Relaxed structures from a DFT study of Ga on S's site in free-standing monolayer 2H-WS2

They can include metastable forms and reference structures, such as a clean host or a free molecule. Learned potentials proposed many of the starting structures, and made any amorphous part.

A slab (GaS161W81, net moment 1 μB), relaxed in r2SCAN+rVV10:
243
Lattice="28.5298 0 0 -14.2649 24.7075 0 0 0 19" pbc="T T F"
S 0.016 1.822 7.384
S 1.604 4.602 7.448
S 12.668 23.763 7.449
S 3.176 1.839 7.468
S 6.34 1.835 7.538
S 22.197 1.838 7.546
S 25.374 1.847 7.484
S -1.591 4.553 7.486
S 4.767 4.582 7.521
S 23.779 4.573 7.549
S -3.172 7.31 7.548
S -0.002 7.335 7.513
S 3.18 7.334 7.523
S 6.349 7.326 7.549
S 1.585 10.077 7.542
S -11.1 21.045 7.54
S 7.916 21.041 7.54
S 11.089 21.032 7.523
S 14.266 21.034 7.523
S -12.687 23.785 7.471
S -9.515 23.795 7.53
S 6.333 23.794 7.55
S 9.495 23.786 7.511
S 9.51 1.832 7.568
S 12.681 1.833 7.581
S 15.852 1.833 7.582
S 19.024 1.835 7.572
S 7.932 4.577 7.557
S 11.1 4.576 7.577
S 14.27 4.576 7.587
S 17.44 4.577 7.586
S 20.61 4.576 7.574
S 9.518 7.322 7.571
S 12.687 7.32 7.585
S 15.856 7.319 7.591
S 19.024 7.319 7.588
S 22.192 7.316 7.575
S -4.757 10.06 7.574
S -1.59 10.07 7.552
S 4.76 10.073 7.552
S 7.931 10.068 7.566
S 11.101 10.065 7.579
S 14.271 10.063 7.588
S 17.44 10.063 7.592
S 20.607 10.061 7.587
S -6.342 12.808 7.584
S -3.175 12.812 7.573
S -0.004 12.817 7.562
S 3.169 12.817 7.559
S 6.342 12.813 7.564
S 9.514 12.809 7.572
S 12.685 12.807 7.58
S 15.854 12.807 7.586
S 19.022 12.807 7.588
S -7.927 15.555 7.583
S -4.759 15.557 7.581
S -1.591 15.559 7.574
S 1.58 15.56 7.568
S 4.752 15.558 7.564
S 7.924 15.554 7.564
S 11.097 15.551 7.567
S 14.268 15.551 7.573
S 17.437 15.552 7.579
S -9.512 18.301 7.57
S -6.344 18.302 7.577
S -3.175 18.304 7.578
S -0.006 18.305 7.574
S 3.164 18.303 7.567
S 6.335 18.299 7.558
S 9.507 18.294 7.551
S 12.68 18.292 7.551
S 15.852 18.296 7.559
S -7.929 21.048 7.56
S -4.759 21.049 7.573
S 1.579 21.05 7.573
S 4.747 21.047 7.56
S -1.59 21.05 7.577
S -6.342 23.795 7.559
S -3.173 23.795 7.576
S -0.003 23.796 7.579
S 3.166 23.796 7.571
W 3.13 0.024 9.048
W 25.382 -0.002 9.037
W 28.474 0.037 8.965
W -1.49 2.685 9
W 1.532 2.773 8.963
W 0.013 5.47 9.039
W 6.321 0.009 9.103
W 9.499 0.004 9.13
W 12.676 0.002 9.141
W 15.851 0.001 9.14
W 19.026 0 9.126
W 22.201 0 9.097
W 7.912 2.747 9.118
W 11.09 2.746 9.139
W 14.266 2.745 9.146
W 17.443 2.744 9.143
W 20.623 2.741 9.127
W 23.809 2.738 9.095
W 4.731 2.752 9.074
W -3.146 5.463 9.096
W 3.164 5.488 9.066
W 6.335 5.492 9.105
W 9.507 5.49 9.131
W 12.681 5.489 9.146
W 19.031 5.486 9.146
W 22.207 5.481 9.13
W -4.742 8.222 9.129
W -1.579 8.225 9.099
W 1.586 8.231 9.087
W 4.753 8.235 9.105
W 7.924 8.235 9.125
W 11.096 8.235 9.141
W 20.614 8.229 9.147
W -6.335 10.975 9.145
W -3.167 10.975 9.129
W 0.001 10.977 9.113
W 3.169 10.98 9.113
W 6.34 10.981 9.123
W 9.511 10.981 9.135
W 12.682 10.98 9.146
W -7.924 13.726 9.148
W -4.755 13.725 9.142
W -1.586 13.725 9.132
W 1.584 13.726 9.125
W 4.754 13.726 9.125
W 7.925 13.726 9.129
W 11.096 13.726 9.136
W 14.266 13.727 9.143
W 17.436 13.727 9.148
W -9.513 16.476 9.141
W -6.344 16.475 9.143
W -3.173 16.473 9.14
W -0.003 16.472 9.135
W 3.168 16.472 9.129
W 6.339 16.472 9.125
W 9.51 16.472 9.123
W 12.68 16.473 9.126
W 15.849 16.475 9.134
W -11.103 19.228 9.121
W -7.934 19.225 9.132
W -4.762 19.221 9.139
W -1.589 19.219 9.139
W 1.583 19.218 9.134
W 4.755 19.218 9.124
W 7.925 19.218 9.112
W 11.094 19.219 9.105
W 14.261 19.222 9.107
W -9.527 21.975 9.104
W -6.352 21.969 9.127
W -3.177 21.966 9.138
W -0.003 21.964 9.139
W 3.17 21.964 9.13
W 6.343 21.963 9.111
W 9.514 21.963 9.085
W 12.679 21.97 9.068
W 15.831 21.981 9.076
W 15.855 5.488 9.151
W 14.268 8.234 9.151
W 17.441 8.232 9.154
W 15.853 10.979 9.152
W 19.025 10.978 9.153
S 25.47 1.807 10.605
S 3.063 1.855 10.59
S -1.51 4.487 10.604
S 1.553 4.531 10.6
S 4.73 4.571 10.645
S 0.009 7.283 10.634
S 3.159 7.302 10.649
S 11.104 21.067 10.649
S 14.256 21.073 10.647
S -9.562 23.823 10.643
S 9.545 23.803 10.632
S 12.7 23.845 10.601
S -12.756 23.877 10.591
S 6.298 1.838 10.661
S 9.49 1.834 10.691
S 12.674 1.831 10.704
S 15.856 1.828 10.705
S 19.04 1.825 10.694
S 22.232 1.82 10.668
S 7.907 4.575 10.681
S 11.086 4.575 10.701
S 14.265 4.573 10.711
S 17.446 4.57 10.709
S 20.627 4.564 10.697
S 23.814 4.552 10.671
S -3.14 7.288 10.67
S 6.328 7.316 10.674
S 9.501 7.319 10.695
S 12.677 7.319 10.709
S 15.854 7.318 10.715
S 19.032 7.313 10.712
S 22.211 7.306 10.698
S -1.575 10.047 10.676
S 1.585 10.049 10.666
S -4.741 10.051 10.696
S 4.749 10.058 10.676
S 7.919 10.063 10.69
S 11.091 10.066 10.703
S 14.265 10.066 10.713
S 17.44 10.064 10.716
S 20.615 10.059 10.711
S -6.335 12.807 10.707
S -3.165 12.803 10.697
S 0.003 12.801 10.686
S 3.169 12.805 10.684
S 6.337 12.809 10.688
S 9.507 12.813 10.696
S 12.678 12.815 10.704
S 15.85 12.815 10.71
S 19.022 12.812 10.712
S -7.929 15.562 10.706
S -4.756 15.557 10.704
S -1.585 15.554 10.698
S 1.586 15.554 10.692
S 4.755 15.556 10.689
S 7.925 15.56 10.688
S 11.094 15.563 10.691
S 14.262 15.565 10.697
S 17.431 15.565 10.703
S -9.523 18.318 10.693
S -6.35 18.311 10.7
S -3.175 18.305 10.702
S -0.001 18.302 10.698
S 3.173 18.303 10.691
S 6.345 18.306 10.683
S 9.513 18.311 10.676
S 12.677 18.316 10.676
S 15.841 18.319 10.683
S 1.588 21.049 10.697
S -11.123 21.081 10.664
S -7.949 21.066 10.683
S -4.77 21.056 10.696
S -1.59 21.05 10.701
S 4.764 21.05 10.684
S 7.939 21.056 10.665
S -6.368 23.804 10.682
S -3.183 23.797 10.699
S -0.001 23.793 10.702
S 3.179 23.792 10.694
S 6.361 23.793 10.673
Ga 0.109 1.777 11.616

A slab (GaS71W36, charge -1, net moment 2 μB), relaxed in rev-vdW-DF2:
108
Lattice="19.0394 0 0 -9.5197 16.4886 0 0 0 19" pbc="T T F"
S 0 1.832 7.461
S 3.182 1.835 7.514
S 15.857 1.835 7.513
S -1.594 4.587 7.512
S 1.593 4.587 7.513
S 0 7.334 7.549
S -7.931 15.564 7.515
S 4.756 15.57 7.549
S 7.932 15.563 7.514
S 6.349 1.834 7.562
S 9.519 1.834 7.573
S 12.69 1.833 7.561
S 4.763 4.582 7.561
S 7.934 4.581 7.578
S 11.104 4.581 7.577
S 14.276 4.582 7.559
S -3.177 7.331 7.56
S 3.176 7.33 7.562
S 6.347 7.329 7.578
S 9.519 7.328 7.583
S 12.691 7.329 7.577
S -4.762 10.076 7.573
S -1.588 10.079 7.564
S 1.588 10.079 7.565
S 4.762 10.075 7.574
S 7.933 10.075 7.578
S 11.106 10.075 7.578
S -6.347 12.821 7.562
S -3.172 12.823 7.565
S 0 12.825 7.567
S 3.172 12.822 7.565
S 6.347 12.821 7.562
S 9.52 12.821 7.561
S -4.755 15.57 7.55
S -1.584 15.572 7.565
S 1.584 15.572 7.565
W -0.001 0.04 9.05
W -1.552 2.729 9.048
W 1.552 2.728 9.048
W 3.156 0.01 9.099
W 6.343 0 9.133
W 9.52 -0.001 9.143
W 12.697 0 9.132
W 15.884 0.01 9.098
W 4.746 2.744 9.123
W 7.929 2.745 9.148
W 11.11 2.745 9.146
W 14.292 2.743 9.121
W -3.163 5.487 9.12
W -0.001 5.476 9.098
W 3.162 5.487 9.122
W 6.341 5.493 9.148
W 12.697 5.493 9.146
W -4.756 8.242 9.146
W -1.585 8.241 9.132
W 1.584 8.241 9.132
W 4.755 8.242 9.148
W -6.346 10.997 9.148
W -3.172 10.993 9.143
W 0 10.992 9.14
W 3.172 10.993 9.144
W 6.346 10.997 9.148
W 9.52 10.998 9.148
W -4.762 13.744 9.133
W -1.587 13.741 9.141
W 1.587 13.741 9.141
W 4.762 13.744 9.133
W -7.935 13.755 9.123
W 7.936 13.755 9.123
W 9.519 5.494 9.155
W 7.931 8.245 9.156
W 11.108 8.245 9.155
S 3.102 1.832 10.672
S 6.325 1.829 10.711
S 9.52 1.829 10.721
S 12.714 1.829 10.709
S 15.937 1.832 10.67
S -1.552 4.52 10.67
S 1.55 4.519 10.67
S 4.738 4.568 10.705
S 7.926 4.575 10.725
S 11.113 4.575 10.724
S 14.3 4.568 10.703
S -3.16 7.311 10.709
S -0.001 7.3 10.692
S 3.159 7.311 10.71
S 6.339 7.325 10.725
S 9.52 7.328 10.73
S 12.7 7.324 10.724
S -4.757 10.078 10.72
S -1.584 10.07 10.713
S 1.584 10.07 10.714
S 4.757 10.078 10.721
S 7.932 10.085 10.725
S 11.107 10.085 10.725
S -6.354 12.845 10.71
S -3.178 12.829 10.714
S 0 12.824 10.716
S 3.178 12.83 10.714
S 6.354 12.845 10.71
S 9.52 12.849 10.705
S -7.969 15.634 10.672
S -4.784 15.587 10.694
S -1.593 15.574 10.714
S 1.594 15.574 10.714
S 4.785 15.587 10.692
S 7.968 15.634 10.672
Ga 0.001 1.833 11.539

A slab (GaS161W81, charge -1, net moment 2 μB), relaxed in r2SCAN+rVV10:
243
Lattice="28.5298 0 0 -14.2649 24.7075 0 0 0 19" pbc="T T F"
S 0 1.83 7.496
S 3.181 1.83 7.546
S 25.348 1.83 7.546
S -1.591 4.585 7.546
S 1.59 4.585 7.546
S -12.674 23.783 7.546
S 12.674 23.783 7.546
S 6.344 1.83 7.601
S 9.512 1.83 7.625
S 12.68 1.83 7.635
S 15.849 1.83 7.635
S 19.018 1.83 7.625
S 22.185 1.83 7.601
S 4.759 4.577 7.596
S 7.927 4.575 7.62
S 11.096 4.575 7.634
S 14.265 4.575 7.638
S 17.434 4.575 7.634
S 20.603 4.575 7.62
S 23.771 4.578 7.596
S -3.172 7.325 7.601
S 0 7.329 7.589
S 3.172 7.325 7.601
S 6.341 7.323 7.62
S 9.51 7.321 7.634
S 12.68 7.321 7.64
S 15.85 7.321 7.64
S 19.019 7.321 7.634
S 22.189 7.323 7.621
S -4.756 10.068 7.625
S -1.586 10.072 7.615
S 1.586 10.072 7.615
S 4.756 10.068 7.625
S 7.925 10.067 7.634
S 11.095 10.066 7.64
S 14.265 10.066 7.642
S 17.435 10.066 7.64
S 20.605 10.067 7.634
S -6.34 12.812 7.635
S -3.17 12.814 7.63
S 0 12.816 7.627
S 3.17 12.814 7.63
S 6.34 12.812 7.634
S 9.51 12.811 7.638
S 12.68 12.811 7.64
S 15.85 12.811 7.64
S 19.02 12.811 7.638
S -7.924 15.556 7.635
S -4.754 15.557 7.634
S -1.585 15.558 7.634
S 1.585 15.558 7.634
S 4.754 15.557 7.634
S 7.924 15.556 7.634
S 11.094 15.556 7.634
S 14.265 15.556 7.634
S 17.435 15.556 7.634
S -9.509 18.3 7.625
S -6.338 18.3 7.63
S -3.169 18.301 7.634
S 0 18.302 7.635
S 3.168 18.301 7.634
S 6.338 18.3 7.63
S 9.509 18.3 7.625
S 12.679 18.3 7.62
S 15.851 18.3 7.62
S -11.093 21.043 7.601
S -7.92 21.043 7.615
S -4.751 21.045 7.627
S -1.584 21.046 7.634
S 1.584 21.046 7.634
S 4.751 21.045 7.627
S 7.92 21.043 7.615
S 11.093 21.043 7.601
S 14.265 21.043 7.596
S -9.503 23.788 7.59
S -6.334 23.79 7.615
S -3.167 23.791 7.63
S 0 23.792 7.634
S 3.167 23.791 7.63
S 6.334 23.79 7.615
S 9.503 23.788 7.59
W 0 0.037 9.066
W 3.152 0.01 9.122
W 25.378 0.01 9.122
W -1.554 2.727 9.066
W 1.553 2.727 9.066
W 4.74 2.741 9.145
W 23.79 2.741 9.145
W -3.159 5.48 9.145
W 0 5.47 9.122
W 3.159 5.48 9.145
W -12.684 21.978 9.145
W 12.684 21.978 9.145
W 6.334 0.001 9.163
W 9.507 -0.001 9.186
W 12.679 -0.001 9.196
W 15.851 -0.001 9.196
W 19.023 -0.001 9.186
W 22.196 0.001 9.163
W 7.917 2.742 9.179
W 11.091 2.743 9.194
W 14.265 2.744 9.199
W 17.438 2.743 9.194
W 20.613 2.742 9.179
W 6.332 5.486 9.174
W 9.505 5.488 9.192
W 12.678 5.489 9.2
W 15.851 5.489 9.2
W 19.025 5.488 9.192
W 22.197 5.486 9.174
W -4.748 8.23 9.179
W -1.583 8.23 9.163
W 1.583 8.23 9.163
W 4.748 8.23 9.179
W 7.92 8.233 9.192
W 11.092 8.234 9.2
W 14.265 8.235 9.203
W 17.437 8.234 9.201
W 20.61 8.233 9.192
W -6.337 10.979 9.194
W -3.167 10.979 9.186
W 0 10.979 9.181
W 3.167 10.979 9.186
W 6.337 10.979 9.194
W 9.508 10.981 9.2
W 12.679 10.982 9.203
W 15.851 10.982 9.203
W 19.022 10.981 9.2
W -7.924 13.727 9.198
W -4.754 13.726 9.196
W -1.584 13.726 9.193
W 1.584 13.726 9.193
W 4.754 13.726 9.196
W 7.924 13.727 9.198
W 11.094 13.729 9.2
W 14.265 13.729 9.2
W 17.436 13.729 9.2
W -9.51 16.476 9.194
W -6.34 16.473 9.196
W -3.17 16.472 9.197
W 0 16.472 9.197
W 3.17 16.472 9.197
W 6.34 16.473 9.196
W 9.51 16.476 9.194
W 12.68 16.477 9.192
W 15.85 16.477 9.192
W -11.096 19.226 9.179
W -7.926 19.22 9.186
W -4.755 19.218 9.193
W -1.585 19.217 9.197
W 1.585 19.217 9.197
W 4.755 19.218 9.193
W 7.926 19.22 9.186
W 11.096 19.226 9.179
W 14.265 19.226 9.174
W -9.513 21.967 9.163
W -6.342 21.963 9.182
W -3.171 21.962 9.193
W 0 21.962 9.197
W 3.171 21.962 9.193
W 6.342 21.963 9.181
W 9.513 21.967 9.163
S 3.097 1.831 10.68
S 6.311 1.828 10.725
S 9.497 1.828 10.748
S 19.033 1.828 10.748
S 22.218 1.828 10.725
S 25.432 1.831 10.68
S -1.55 4.512 10.68
S 1.55 4.512 10.68
S 4.73 4.561 10.716
S 7.909 4.569 10.744
S 20.62 4.569 10.744
S 23.799 4.561 10.716
S -3.154 7.297 10.725
S 0 7.288 10.708
S 3.154 7.297 10.725
S 6.327 7.31 10.744
S 22.203 7.31 10.744
S -4.747 10.056 10.748
S -1.581 10.051 10.739
S 1.581 10.051 10.739
S 4.747 10.056 10.748
S -9.515 18.314 10.749
S 9.515 18.314 10.748
S 12.682 18.318 10.744
S 15.848 18.318 10.744
S -11.108 21.073 10.726
S -7.936 21.058 10.739
S 7.936 21.058 10.739
S 11.107 21.073 10.725
S 14.265 21.075 10.716
S -9.539 23.809 10.708
S -6.355 23.796 10.739
S 6.355 23.796 10.739
S 9.539 23.809 10.708
S -12.717 23.855 10.68
S 12.717 23.855 10.68
S 12.676 1.829 10.758
S 15.854 1.829 10.758
S 11.088 4.572 10.758
S 14.265 4.573 10.762
S 17.442 4.572 10.758
S 9.502 7.316 10.757
S 12.677 7.318 10.763
S 15.853 7.318 10.763
S 19.028 7.316 10.757
S 7.918 10.061 10.757
S 11.091 10.065 10.763
S 14.265 10.066 10.765
S 17.438 10.065 10.763
S 20.611 10.061 10.758
S -6.337 12.809 10.758
S -3.167 12.805 10.754
S 0 12.804 10.752
S 3.167 12.805 10.754
S 6.337 12.809 10.758
S 9.508 12.813 10.762
S 12.679 12.815 10.763
S 15.851 12.815 10.763
S 19.022 12.813 10.762
S -7.926 15.561 10.758
S -4.755 15.557 10.759
S -1.585 15.554 10.758
S 1.585 15.554 10.758
S 4.755 15.557 10.758
S 7.926 15.561 10.758
S 11.096 15.565 10.757
S 14.265 15.566 10.757
S 17.434 15.565 10.758
S -6.344 18.307 10.754
S -3.172 18.303 10.758
S 0 18.302 10.76
S 3.172 18.303 10.758
S 6.344 18.307 10.754
S -1.587 21.048 10.758
S 1.587 21.048 10.758
S -4.762 21.051 10.752
S 4.762 21.051 10.752
S -3.177 23.793 10.754
S 0 23.792 10.759
S 3.177 23.793 10.754
Ga -0.001 1.83 11.504

A slab (GaS71W36, charge -2, net moment 1 μB), relaxed in rev-vdW-DF2:
108
Lattice="19.0394 0 0 -9.5197 16.4886 0 0 0 19" pbc="T T F"
S 0 1.832 7.842
S 3.193 1.816 7.792
S 6.353 1.826 7.808
S 9.52 1.829 7.813
S 12.687 1.826 7.807
S 15.848 1.817 7.791
S -1.583 4.605 7.791
S 1.582 4.604 7.792
S 4.758 4.579 7.808
S 7.932 4.577 7.814
S 11.106 4.578 7.813
S 14.28 4.58 7.807
S -3.172 7.337 7.807
S 0 7.337 7.806
S 3.171 7.336 7.808
S 6.344 7.329 7.814
S 9.519 7.328 7.815
S 12.695 7.33 7.813
S -4.757 10.078 7.813
S -1.585 10.082 7.81
S 1.585 10.082 7.811
S 4.757 10.078 7.813
S 7.931 10.078 7.813
S 11.108 10.078 7.813
S -6.338 12.822 7.807
S -3.168 12.823 7.811
S 0 12.825 7.812
S 3.168 12.823 7.81
S 6.338 12.822 7.807
S 9.52 12.826 7.807
S -7.911 15.565 7.792
S -4.752 15.568 7.806
S -1.583 15.568 7.811
S 1.583 15.568 7.811
S 4.753 15.568 7.805
S 7.91 15.563 7.79
W 4.764 2.738 9.375
W 7.933 2.743 9.387
W 11.106 2.743 9.386
W 14.276 2.739 9.373
W 1.617 2.764 9.359
W 17.424 2.767 9.358
W -3.168 5.505 9.374
W -0.001 5.504 9.377
W 3.166 5.504 9.375
W 6.344 5.495 9.384
W 9.519 5.494 9.388
W 12.695 5.495 9.383
W -4.756 8.247 9.386
W 4.756 8.247 9.387
W 7.931 8.245 9.388
W 11.108 8.245 9.387
W -1.585 8.253 9.383
W 1.585 8.252 9.384
W -6.342 10.995 9.387
W -3.17 10.995 9.388
W 0 10.995 9.388
W 3.17 10.995 9.388
W 6.342 10.994 9.386
W 9.52 10.995 9.383
W -7.922 13.742 9.374
W -4.752 13.738 9.384
W -1.584 13.739 9.388
W 1.584 13.739 9.388
W 4.752 13.738 9.383
W 7.923 13.742 9.374
W -6.34 16.486 9.378
W -3.167 16.483 9.384
W 0 16.484 9.388
W 3.167 16.483 9.383
W 6.341 16.485 9.376
W 9.518 16.454 9.359
S 4.749 4.574 10.948
S 14.289 4.575 10.947
S 9.52 12.836 10.947
S 3.157 1.831 10.955
S 6.342 1.827 10.959
S 9.52 1.829 10.962
S 12.698 1.827 10.958
S 15.883 1.831 10.953
S -1.578 4.567 10.954
S 1.576 4.566 10.954
S 7.93 4.578 10.96
S 11.11 4.578 10.959
S -3.167 7.327 10.958
S 0 7.329 10.955
S 3.167 7.327 10.959
S 6.343 7.327 10.96
S 9.52 7.328 10.961
S 12.696 7.326 10.959
S -4.757 10.078 10.962
S -1.585 10.078 10.963
S 1.585 10.078 10.964
S 4.758 10.078 10.962
S 7.933 10.08 10.96
S 11.106 10.081 10.959
S -6.345 12.831 10.959
S -3.171 12.825 10.964
S 0 12.824 10.965
S 3.172 12.825 10.963
S 6.345 12.831 10.958
S -7.941 15.588 10.953
S -4.76 15.572 10.956
S -1.586 15.57 10.964
S 1.586 15.57 10.963
S 4.76 15.573 10.955
S 7.94 15.587 10.954
Ga 0 1.831 11.21

A slab (GaS161W81, charge -2, net moment 1 μB), relaxed in r2SCAN+rVV10:
243
Lattice="28.5298 0 0 -14.2649 24.7075 0 0 0 19" pbc="T T F"
S 3.194 1.813 7.814
S 6.351 1.823 7.838
S 19.015 1.827 7.85
S 22.179 1.824 7.836
S 25.337 1.814 7.813
S -1.583 4.605 7.813
S 1.582 4.604 7.814
S 4.756 4.576 7.835
S 7.927 4.573 7.847
S 20.603 4.573 7.846
S 23.773 4.577 7.834
S -3.17 7.334 7.837
S 0 7.335 7.834
S 3.17 7.333 7.837
S 6.339 7.323 7.846
S 22.191 7.324 7.846
S -4.755 10.072 7.85
S -1.584 10.078 7.845
S 1.585 10.078 7.845
S 4.755 10.072 7.85
S 12.677 18.301 7.846
S 15.853 18.301 7.846
S -11.084 21.041 7.837
S -7.914 21.042 7.846
S 7.914 21.042 7.845
S 11.084 21.041 7.836
S 14.266 21.046 7.835
S -12.654 23.781 7.815
S -9.498 23.786 7.835
S -6.33 23.786 7.846
S 6.33 23.786 7.845
S 9.498 23.786 7.834
S 12.654 23.78 7.813
S 0 1.83 7.859
S 9.515 1.825 7.85
S 12.681 1.827 7.855
S 15.848 1.827 7.855
S 11.096 4.573 7.854
S 14.265 4.574 7.856
S 17.434 4.573 7.854
S 9.509 7.32 7.853
S 12.68 7.32 7.856
S 15.85 7.32 7.856
S 19.02 7.32 7.853
S 7.924 10.068 7.854
S 11.094 10.066 7.856
S 14.265 10.066 7.857
S 17.436 10.066 7.856
S 20.606 10.068 7.854
S -6.338 12.814 7.855
S -3.169 12.818 7.853
S 0 12.82 7.852
S 3.169 12.818 7.853
S 6.338 12.814 7.855
S 9.508 12.812 7.856
S 12.679 12.812 7.856
S 15.851 12.812 7.856
S 19.022 12.812 7.856
S -7.922 15.557 7.855
S -4.752 15.558 7.856
S -1.584 15.56 7.856
S 1.584 15.56 7.856
S 4.752 15.558 7.856
S 7.922 15.557 7.855
S 11.093 15.557 7.854
S 14.265 15.557 7.853
S 17.437 15.557 7.854
S -9.503 18.3 7.85
S -6.334 18.3 7.853
S -3.167 18.301 7.856
S 0 18.302 7.857
S 3.167 18.301 7.856
S 6.334 18.3 7.853
S 9.503 18.3 7.85
S -4.748 21.043 7.853
S -1.583 21.045 7.856
S 1.583 21.045 7.856
S 4.748 21.043 7.852
S -3.165 23.789 7.853
S 0 23.789 7.856
S 3.165 23.789 7.853
W 4.759 2.736 9.389
W 7.926 2.74 9.408
W 11.095 2.742 9.415
W 14.265 2.743 9.418
W 17.434 2.742 9.415
W 20.604 2.74 9.407
W 23.77 2.736 9.387
W 1.616 2.762 9.364
W 26.916 2.764 9.364
W -3.165 5.499 9.387
W -0.001 5.499 9.388
W 3.164 5.498 9.388
W 6.337 5.489 9.403
W 9.508 5.488 9.413
W 12.679 5.489 9.417
W 15.85 5.489 9.417
W 19.022 5.488 9.413
W 22.192 5.489 9.402
W -4.751 8.239 9.407
W -1.584 8.246 9.401
W 1.584 8.246 9.401
W 4.751 8.239 9.407
W 7.922 8.235 9.413
W 11.093 8.235 9.417
W 14.265 8.235 9.419
W 17.437 8.235 9.417
W 20.608 8.235 9.413
W -6.338 10.983 9.415
W -3.169 10.986 9.412
W 0 10.989 9.411
W 3.169 10.986 9.412
W 6.338 10.983 9.415
W 9.508 10.982 9.417
W 12.679 10.982 9.419
W 15.851 10.982 9.419
W 19.022 10.982 9.417
W -7.923 13.728 9.418
W -4.753 13.729 9.418
W -1.584 13.731 9.417
W 1.584 13.731 9.417
W 4.753 13.729 9.418
W 7.923 13.728 9.418
W 11.093 13.728 9.417
W 14.265 13.728 9.417
W 17.436 13.728 9.417
W -9.507 16.473 9.415
W -6.337 16.472 9.418
W -3.168 16.473 9.419
W 0 16.473 9.42
W 3.168 16.473 9.419
W 6.337 16.472 9.418
W 9.507 16.473 9.415
W 12.678 16.475 9.413
W 15.851 16.475 9.413
W -11.09 19.219 9.407
W -7.918 19.216 9.413
W -4.751 19.215 9.417
W -1.584 19.216 9.42
W 1.584 19.216 9.42
W 4.751 19.215 9.417
W 7.919 19.216 9.413
W 11.09 19.218 9.407
W 14.265 19.22 9.402
W -12.669 21.964 9.387
W -9.5 21.958 9.402
W -6.333 21.958 9.412
W -3.167 21.96 9.417
W 0 21.96 9.419
W 3.167 21.96 9.417
W 6.334 21.958 9.411
W 9.501 21.958 9.401
W 12.67 21.963 9.387
W -11.088 24.704 9.389
W -7.917 24.701 9.402
W -4.751 24.702 9.413
W -1.584 24.705 9.418
W 1.584 24.705 9.418
W 4.751 24.704 9.412
W 7.917 24.701 9.401
W 11.089 24.703 9.387
W 14.263 24.673 9.365
S 25.382 1.831 10.949
S 1.574 4.557 10.95
S 23.786 4.569 10.95
S 14.265 21.061 10.95
S -12.692 23.811 10.949
S 3.149 1.831 10.951
S 6.333 1.825 10.964
S 9.507 1.827 10.974
S 12.679 1.828 10.979
S 15.851 1.828 10.979
S 19.023 1.827 10.974
S 22.197 1.825 10.962
S -1.576 4.557 10.95
S 4.743 4.569 10.951
S 7.917 4.572 10.969
S 11.091 4.573 10.977
S 14.265 4.574 10.98
S 17.439 4.573 10.977
S 20.613 4.572 10.969
S -3.162 7.317 10.963
S 0 7.319 10.957
S 3.162 7.317 10.963
S 6.333 7.316 10.969
S 9.505 7.318 10.976
S 12.678 7.319 10.979
S 15.852 7.319 10.979
S 19.025 7.318 10.976
S 22.197 7.316 10.969
S -4.751 10.065 10.974
S -1.583 10.068 10.972
S 1.583 10.068 10.972
S 4.751 10.065 10.974
S 7.921 10.064 10.977
S 11.093 10.065 10.979
S 14.265 10.066 10.98
S 17.437 10.065 10.979
S 20.609 10.064 10.977
S -6.338 12.812 10.979
S -3.168 12.812 10.979
S 0 12.813 10.978
S 3.168 12.812 10.979
S 6.338 12.812 10.979
S 9.508 12.812 10.98
S 12.679 12.814 10.979
S 15.85 12.814 10.979
S 19.021 12.812 10.98
S -7.924 15.558 10.979
S -4.754 15.557 10.981
S -1.584 15.558 10.982
S 1.584 15.558 10.982
S 4.754 15.557 10.981
S 7.924 15.558 10.979
S 11.095 15.561 10.977
S 14.265 15.562 10.976
S 17.435 15.561 10.977
S -9.508 18.306 10.974
S -6.338 18.303 10.979
S -3.169 18.302 10.982
S 0 18.302 10.983
S 3.169 18.302 10.982
S 6.338 18.303 10.979
S 9.508 18.306 10.974
S 12.68 18.31 10.969
S 15.849 18.311 10.969
S -7.923 21.048 10.972
S -4.753 21.046 10.979
S -1.584 21.046 10.982
S 1.584 21.046 10.982
S 4.753 21.046 10.978
S 7.923 21.048 10.972
S -11.094 21.056 10.963
S 11.094 21.056 10.962
S -9.512 23.793 10.958
S -6.339 23.79 10.973
S -3.17 23.79 10.979
S 0 23.791 10.981
S 3.17 23.79 10.979
S 6.34 23.79 10.972
S 9.512 23.793 10.957
S 12.691 23.81 10.95
Ga 0 1.83 11.187
